Relaxed structures from a DFT study of the reaction HfCl3* → HfCl2* + Cl* (further dissociation; following HfCl4 → HfCl3* + Cl*; the grafted Hf is bonded to one N of the surface) on bare TiN(100)

They can include metastable forms and reference structures, such as a clean host or a free molecule. Learned potentials proposed many of the starting structures, and made any amorphous part.

A slab (Cl4HfN52Ti52), relaxed in r2SCAN+rVV10 with the first 52 atoms held:
109
Lattice="10.77 0 0 0 10.77 0 0 0 22.5" pbc="T T F"
N 0 0 6
Ti 2.071 0.414 6
N 4.142 0.828 6
Ti 6.214 1.243 6
N 8.285 1.657 6
Ti 10.356 2.071 6
N 1.657 2.485 6
Ti 3.728 2.9 6
N 5.799 3.314 6
Ti 7.87 3.728 6
N 9.942 4.142 6
Ti 1.243 4.557 6
N 3.314 4.971 6
Ti 5.385 5.385 6
N 7.456 5.799 6
Ti 9.527 6.214 6
N 0.828 6.628 6
Ti 2.9 7.042 6
N 4.971 7.456 6
Ti 7.042 7.87 6
N 9.113 8.285 6
Ti 0.414 8.699 6
N 2.485 9.113 6
Ti 4.557 9.527 6
N 6.628 9.942 6
Ti 8.699 10.356 6
Ti 0 0 8.112
N 2.071 0.414 8.112
Ti 4.142 0.828 8.112
N 6.214 1.243 8.112
Ti 8.285 1.657 8.112
N 10.356 2.071 8.112
Ti 1.657 2.485 8.112
N 3.728 2.9 8.112
Ti 5.799 3.314 8.112
N 7.87 3.728 8.112
Ti 9.942 4.142 8.112
N 1.243 4.557 8.112
Ti 3.314 4.971 8.112
N 5.385 5.385 8.112
Ti 7.456 5.799 8.112
N 9.527 6.214 8.112
Ti 0.828 6.628 8.112
N 2.9 7.042 8.112
Ti 4.971 7.456 8.112
N 7.042 7.87 8.112
Ti 9.113 8.285 8.112
N 0.414 8.699 8.112
Ti 2.485 9.113 8.112
N 4.557 9.527 8.112
Ti 6.628 9.942 8.112
N 8.699 10.356 8.112
N 10.763 0.006 10.25
Ti 2.058 0.433 10.23
N 4.143 0.83 10.248
Ti 6.22 1.244 10.228
Ti 3.745 2.904 10.228
Ti 7.862 3.703 10.23
N 9.94 4.134 10.249
Ti 1.24 4.526 10.225
N 3.313 4.97 10.241
Ti 5.393 5.364 10.214
N 7.455 5.8 10.241
Ti 9.53 6.188 10.231
N 0.83 6.627 10.236
Ti 2.905 7.038 10.219
N 4.972 7.453 10.235
Ti 7.033 7.896 10.212
N 9.11 8.284 10.239
Ti 0.404 8.724 10.228
N 2.49 9.117 10.238
Ti 4.582 9.536 10.215
Ti 8.68 10.378 10.23
N 8.287 1.659 10.263
N 1.66 2.482 10.26
N 5.8 3.31 10.271
N 6.628 9.946 10.267
Ti 10.355 2.071 10.374
Ti 4.166 0.813 12.248
Ti 3.322 4.991 12.238
Ti 7.432 5.793 12.23
Ti 0.845 6.65 12.226
Ti 4.97 7.467 12.229
Ti 9.093 8.262 12.231
Ti 2.501 9.108 12.225
N 6.197 1.237 12.324
Ti 8.189 1.644 12.329
Ti 1.746 2.494 12.335
N 7.86 3.745 12.319
Ti 9.93 4.253 12.318
N 1.261 4.58 12.345
N 5.381 5.403 12.334
N 7.038 7.857 12.329
N 4.546 9.519 12.334
N 8.691 10.337 12.317
Ti 0.02 10.662 12.318
N 2.096 0.397 12.351
N 10.355 2.071 12.427
N 3.729 2.903 12.357
N 9.517 6.245 12.359
N 2.907 7.044 12.378
N 0.424 8.667 12.358
Ti 5.78 3.34 12.5
Ti 6.627 9.91 12.491
Hf 10.381 2.075 14.415
Cl 5.829 3.349 14.802
Cl 6.633 9.91 14.796
Cl 9.904 4.359 14.963
Cl 0.032 10.551 14.964

A slab (Cl4HfN52Ti52), relaxed in r2SCAN+rVV10 with the first 52 atoms held:
109
Lattice="10.77 0 0 0 10.77 0 0 0 22.5" pbc="T T F"
N 0 0 6
Ti 2.071 0.414 6
N 4.142 0.828 6
Ti 6.214 1.243 6
N 8.285 1.657 6
Ti 10.356 2.071 6
N 1.657 2.485 6
Ti 3.728 2.9 6
N 5.799 3.314 6
Ti 7.87 3.728 6
N 9.942 4.142 6
Ti 1.243 4.557 6
N 3.314 4.971 6
Ti 5.385 5.385 6
N 7.456 5.799 6
Ti 9.527 6.214 6
N 0.828 6.628 6
Ti 2.9 7.042 6
N 4.971 7.456 6
Ti 7.042 7.87 6
N 9.113 8.285 6
Ti 0.414 8.699 6
N 2.485 9.113 6
Ti 4.557 9.527 6
N 6.628 9.942 6
Ti 8.699 10.356 6
Ti 0 0 8.112
N 2.071 0.414 8.112
Ti 4.142 0.828 8.112
N 6.214 1.243 8.112
Ti 8.285 1.657 8.112
N 10.356 2.071 8.112
Ti 1.657 2.485 8.112
N 3.728 2.9 8.112
Ti 5.799 3.314 8.112
N 7.87 3.728 8.112
Ti 9.942 4.142 8.112
N 1.243 4.557 8.112
Ti 3.314 4.971 8.112
N 5.385 5.385 8.112
Ti 7.456 5.799 8.112
N 9.527 6.214 8.112
Ti 0.828 6.628 8.112
N 2.9 7.042 8.112
Ti 4.971 7.456 8.112
N 7.042 7.87 8.112
Ti 9.113 8.285 8.112
N 0.414 8.699 8.112
Ti 2.485 9.113 8.112
N 4.557 9.527 8.112
Ti 6.628 9.942 8.112
N 8.699 10.356 8.112
Ti 2.046 0.425 10.227
N 4.144 0.829 10.24
Ti 6.232 1.274 10.234
N 1.655 2.484 10.245
Ti 3.732 2.902 10.22
Ti 7.872 3.718 10.236
Ti 1.228 4.536 10.23
N 3.311 4.972 10.239
Ti 5.395 5.365 10.209
N 7.457 5.797 10.244
Ti 9.523 6.221 10.227
N 0.828 6.626 10.246
Ti 2.898 7.041 10.219
N 4.977 7.454 10.234
Ti 7.066 7.873 10.217
Ti 0.388 8.701 10.222
N 2.482 9.115 10.239
Ti 4.56 9.531 10.213
N 6.63 9.947 10.243
Ti 8.714 10.35 10.232
N 10.766 0.003 10.258
N 8.288 1.655 10.257
N 5.801 3.317 10.264
N 9.938 4.141 10.264
N 9.113 8.282 10.27
Ti 10.348 2.07 10.373
Ti 4.168 0.817 12.233
Ti 3.318 4.992 12.235
Ti 7.435 5.803 12.244
Ti 0.842 6.644 12.243
Ti 4.963 7.462 12.22
Ti 2.513 9.11 12.229
Ti 6.628 9.912 12.234
N 2.095 0.393 12.341
N 6.185 1.23 12.348
Ti 8.18 1.649 12.332
Ti 1.754 2.499 12.307
N 3.737 2.904 12.3
N 7.853 3.745 12.341
Ti 9.932 4.226 12.334
N 5.379 5.416 12.309
N 7.022 7.865 12.34
N 8.685 10.339 12.311
Ti 0.011 10.669 12.325
N 10.358 2.065 12.425
N 1.256 4.579 12.351
N 9.526 6.211 12.354
N 2.905 7.045 12.38
N 0.437 8.685 12.352
N 4.558 9.523 12.377
Ti 5.759 3.345 12.476
Ti 9.087 8.26 12.492
Hf 10.381 2.054 14.417
Cl 5.539 3.523 14.778
Cl 9.088 8.294 14.805
Cl 8.155 1.446 14.965
Cl 1.899 2.508 14.959

A slab (Cl4HfN52Ti52), relaxed in r2SCAN+rVV10 with the first 52 atoms held:
109
Lattice="10.77 0 0 0 10.77 0 0 0 22.5" pbc="T T F"
N 0 0 6
Ti 2.071 0.414 6
N 4.142 0.828 6
Ti 6.214 1.243 6
N 8.285 1.657 6
Ti 10.356 2.071 6
N 1.657 2.485 6
Ti 3.728 2.9 6
N 5.799 3.314 6
Ti 7.87 3.728 6
N 9.942 4.142 6
Ti 1.243 4.557 6
N 3.314 4.971 6
Ti 5.385 5.385 6
N 7.456 5.799 6
Ti 9.527 6.214 6
N 0.828 6.628 6
Ti 2.9 7.042 6
N 4.971 7.456 6
Ti 7.042 7.87 6
N 9.113 8.285 6
Ti 0.414 8.699 6
N 2.485 9.113 6
Ti 4.557 9.527 6
N 6.628 9.942 6
Ti 8.699 10.356 6
Ti 0 0 8.112
N 2.071 0.414 8.112
Ti 4.142 0.828 8.112
N 6.214 1.243 8.112
Ti 8.285 1.657 8.112
N 10.356 2.071 8.112
Ti 1.657 2.485 8.112
N 3.728 2.9 8.112
Ti 5.799 3.314 8.112
N 7.87 3.728 8.112
Ti 9.942 4.142 8.112
N 1.243 4.557 8.112
Ti 3.314 4.971 8.112
N 5.385 5.385 8.112
Ti 7.456 5.799 8.112
N 9.527 6.214 8.112
Ti 0.828 6.628 8.112
N 2.9 7.042 8.112
Ti 4.971 7.456 8.112
N 7.042 7.87 8.112
Ti 9.113 8.285 8.112
N 0.414 8.699 8.112
Ti 2.485 9.113 8.112
N 4.557 9.527 8.112
Ti 6.628 9.942 8.112
N 8.699 10.356 8.112
N -0.001 0.009 10.25
Ti 2.076 0.438 10.231
Ti 6.193 1.265 10.233
Ti 3.748 2.877 10.233
Ti 7.866 3.705 10.23
N 9.942 4.135 10.249
Ti 1.243 4.526 10.223
N 3.315 4.963 10.243
Ti 5.391 5.352 10.207
N 7.456 5.796 10.239
Ti 9.533 6.188 10.23
N 0.832 6.628 10.236
Ti 2.905 7.04 10.219
N 4.971 7.456 10.234
Ti 7.037 7.873 10.219
N 9.11 8.285 10.236
Ti 0.408 8.725 10.23
N 2.485 9.116 10.239
Ti 4.55 9.56 10.207
N 6.626 9.949 10.242
Ti 8.698 10.386 10.223
N 4.142 0.83 10.275
N 8.282 1.659 10.263
N 1.66 2.483 10.263
N 5.8 3.312 10.275
Ti 10.356 2.071 10.375
Ti 3.32 4.995 12.235
Ti 7.431 5.8 12.233
Ti 0.847 6.653 12.227
Ti 4.971 7.456 12.22
Ti 9.094 8.26 12.227
Ti 2.511 9.112 12.233
Ti 6.622 9.918 12.235
N 2.075 0.397 12.305
Ti 8.194 1.653 12.334
Ti 1.748 2.489 12.334
N 7.867 3.745 12.305
Ti 9.934 4.254 12.318
N 1.262 4.579 12.344
N 5.377 5.411 12.312
N 4.564 9.502 12.312
N 8.68 10.333 12.344
Ti 0.007 10.659 12.318
N 6.206 1.233 12.361
N 10.356 2.071 12.424
N 3.736 2.91 12.36
N 9.518 6.246 12.358
N 2.909 7.043 12.379
N 7.032 7.869 12.379
N 0.423 8.667 12.358
Ti 4.161 0.8 12.507
Ti 5.78 3.342 12.506
Hf 10.356 2.071 14.412
Cl 4.018 0.573 14.793
Cl 5.924 3.57 14.793
Cl 9.914 4.361 14.962
Cl 0.028 10.551 14.962

A slab (Cl4HfN52Ti52), relaxed in r2SCAN+rVV10 with the first 52 atoms held:
109
Lattice="10.77 0 0 0 10.77 0 0 0 22.5" pbc="T T F"
N 0 0 6
Ti 2.071 0.414 6
N 4.142 0.828 6
Ti 6.214 1.243 6
N 8.285 1.657 6
Ti 10.356 2.071 6
N 1.657 2.485 6
Ti 3.728 2.9 6
N 5.799 3.314 6
Ti 7.87 3.728 6
N 9.942 4.142 6
Ti 1.243 4.557 6
N 3.314 4.971 6
Ti 5.385 5.385 6
N 7.456 5.799 6
Ti 9.527 6.214 6
N 0.828 6.628 6
Ti 2.9 7.042 6
N 4.971 7.456 6
Ti 7.042 7.87 6
N 9.113 8.285 6
Ti 0.414 8.699 6
N 2.485 9.113 6
Ti 4.557 9.527 6
N 6.628 9.942 6
Ti 8.699 10.356 6
Ti 0 0 8.112
N 2.071 0.414 8.112
Ti 4.142 0.828 8.112
N 6.214 1.243 8.112
Ti 8.285 1.657 8.112
N 10.356 2.071 8.112
Ti 1.657 2.485 8.112
N 3.728 2.9 8.112
Ti 5.799 3.314 8.112
N 7.87 3.728 8.112
Ti 9.942 4.142 8.112
N 1.243 4.557 8.112
Ti 3.314 4.971 8.112
N 5.385 5.385 8.112
Ti 7.456 5.799 8.112
N 9.527 6.214 8.112
Ti 0.828 6.628 8.112
N 2.9 7.042 8.112
Ti 4.971 7.456 8.112
N 7.042 7.87 8.112
Ti 9.113 8.285 8.112
N 0.414 8.699 8.112
Ti 2.485 9.113 8.112
N 4.557 9.527 8.112
Ti 6.628 9.942 8.112
N 8.699 10.356 8.112
Ti 6.201 1.267 10.225
N 8.284 1.653 10.246
Ti 10.368 2.05 10.228
N 1.662 2.479 10.249
Ti 3.741 2.876 10.232
Ti 7.849 3.732 10.214
N 9.937 4.144 10.239
Ti 1.251 4.532 10.229
N 3.315 4.971 10.239
Ti 5.393 5.355 10.214
N 7.456 5.799 10.236
Ti 9.519 6.243 10.214
N 0.827 6.627 10.239
Ti 2.892 7.067 10.23
N 4.976 7.454 10.239
Ti 7.063 7.868 10.214
Ti 0.401 8.722 10.231
N 2.481 9.12 10.249
Ti 4.545 9.548 10.226
N 6.628 9.945 10.246
Ti 8.711 10.33 10.225
N 0.002 0.002 10.262
N 4.14 0.826 10.262
N 5.798 3.313 10.267
N 9.114 8.285 10.266
Ti 2.071 0.414 10.374
Ti 8.263 1.683 12.238
Ti 9.927 4.145 12.222
Ti 3.331 4.992 12.232
Ti 7.456 5.799 12.238
Ti 0.812 6.608 12.232
Ti 4.985 7.455 12.222
Ti 6.65 9.917 12.238
Ti 4.24 0.846 12.334
Ti 1.632 2.593 12.318
N 3.736 2.918 12.318
N 7.882 3.737 12.333
N 5.387 5.401 12.332
N 9.525 6.198 12.333
N 7.03 7.862 12.334
N 0.407 8.681 12.318
Ti 2.509 9.006 12.319
Ti 10.672 10.749 12.333
N 2.071 0.415 12.427
N 6.233 1.234 12.355
N 10.33 2.088 12.352
N 1.231 4.588 12.358
N 2.911 7.01 12.359
N 4.582 9.511 12.352
N 8.679 10.364 12.354
Ti 5.803 3.347 12.485
Ti 9.107 8.25 12.486
Hf 2.07 0.414 14.413
Cl 5.796 3.355 14.799
Cl 9.113 8.245 14.8
Cl 1.622 2.702 14.962
Cl 2.527 8.898 14.962
